Relaxed surfaces of Zr3ZnO (Cmcm)

Miller indices refer to the conventional cell with roughly a = 3.4 Å, b = 11.3 Å, c = 8.9 Å. A slab's termination, or an adsorbate's site, needn't be the most stable one. Unless it was free, the lattice is the bulk crystal's, which may come from another functional.

A (001) slab (2 O, 2 Zn and 6 Zr atoms), relaxed in r2SCAN with the first 5 atoms held:
10
Lattice="3.4018 0 0 1.7009 5.627 0 0 0 22.0423" pbc="T T F"
Zn 3.402 2.773 6.177
Zr 1.701 5.093 6.304
Zr 1.701 1.467 8.055
O 0 0 8.462
Zr 3.402 4.16 8.868
Zr 3.402 0.591 10.676
Zn 1.701 2.831 10.685
Zr 3.402 4.212 12.488
O 3.402 0.047 12.95
Zr 1.701 1.531 13.171

A (001) slab (2 O, 2 Zn and 6 Zr atoms), relaxed in r2SCAN with the first 5 atoms held:
10
Lattice="3.4018 0 0 1.7009 5.627 0 0 0 22.0423" pbc="T T F"
Zr 1.701 1.512 6.373
O 3.402 0.024 6.606
Zr 3.402 4.192 7.068
Zr 3.402 0.588 8.868
Zn 1.701 2.794 8.868
Zr 3.402 4.135 10.695
O 1.701 5.601 11.043
Zr 1.701 1.454 11.505
Zr 1.701 5.08 13.23
Zn 3.402 2.75 13.378

A (001) slab with H added as an adsorbate (1 H, 4 O, 4 Zn and 12 Zr atoms), relaxed in r2SCAN with the first 10 atoms held:
21
Lattice="1.7009 5.627 0 -6.8037 0 0 0 0 22.0423" pbc="T T F"
Zn -3.402 2.773 6.177
Zn 0 2.773 6.177
Zr -5.103 5.093 6.304
Zr -1.701 5.093 6.304
Zr -5.103 1.467 8.055
Zr -1.701 1.467 8.055
O -3.402 0 8.462
O 0 0 8.462
Zr -3.402 4.16 8.868
Zr 0 4.16 8.868
Zr -3.419 0.592 10.672
Zr 0.016 0.587 10.671
Zn -5.107 2.832 10.687
Zn -1.7 2.82 10.684
Zr -3.409 4.22 12.474
Zr -0.007 4.209 12.481
O -3.382 0.036 12.945
O -0.015 0.071 12.943
Zr -5.099 1.506 13.177
Zr -1.699 1.525 13.17
H -3.401 2.569 13.852

A (001) slab with H added as an adsorbate (1 H, 4 O, 4 Zn and 12 Zr atoms), relaxed in r2SCAN with the first 10 atoms held:
21
Lattice="1.7009 5.627 0 -6.8037 0 0 0 0 22.0423" pbc="T T F"
Zr -5.103 1.512 6.373
Zr -1.701 1.512 6.373
O -3.402 0.024 6.606
O 0 0.024 6.606
Zr -3.402 4.192 7.068
Zr 0 4.192 7.068
Zr -3.402 0.588 8.868
Zr 0 0.588 8.868
Zn -5.103 2.794 8.868
Zn -1.701 2.794 8.868
Zr -3.394 4.14 10.689
Zr -0.008 4.13 10.707
O -1.685 5.596 11.055
O 1.686 5.6 11.057
Zr -1.687 1.435 11.51
Zr -5.113 1.458 11.476
Zn -3.359 2.686 13.327
Zn -0.035 2.824 13.297
Zr -4.954 5.072 13.263
Zr -1.852 5.116 13.275
H -3.412 5.297 14.547
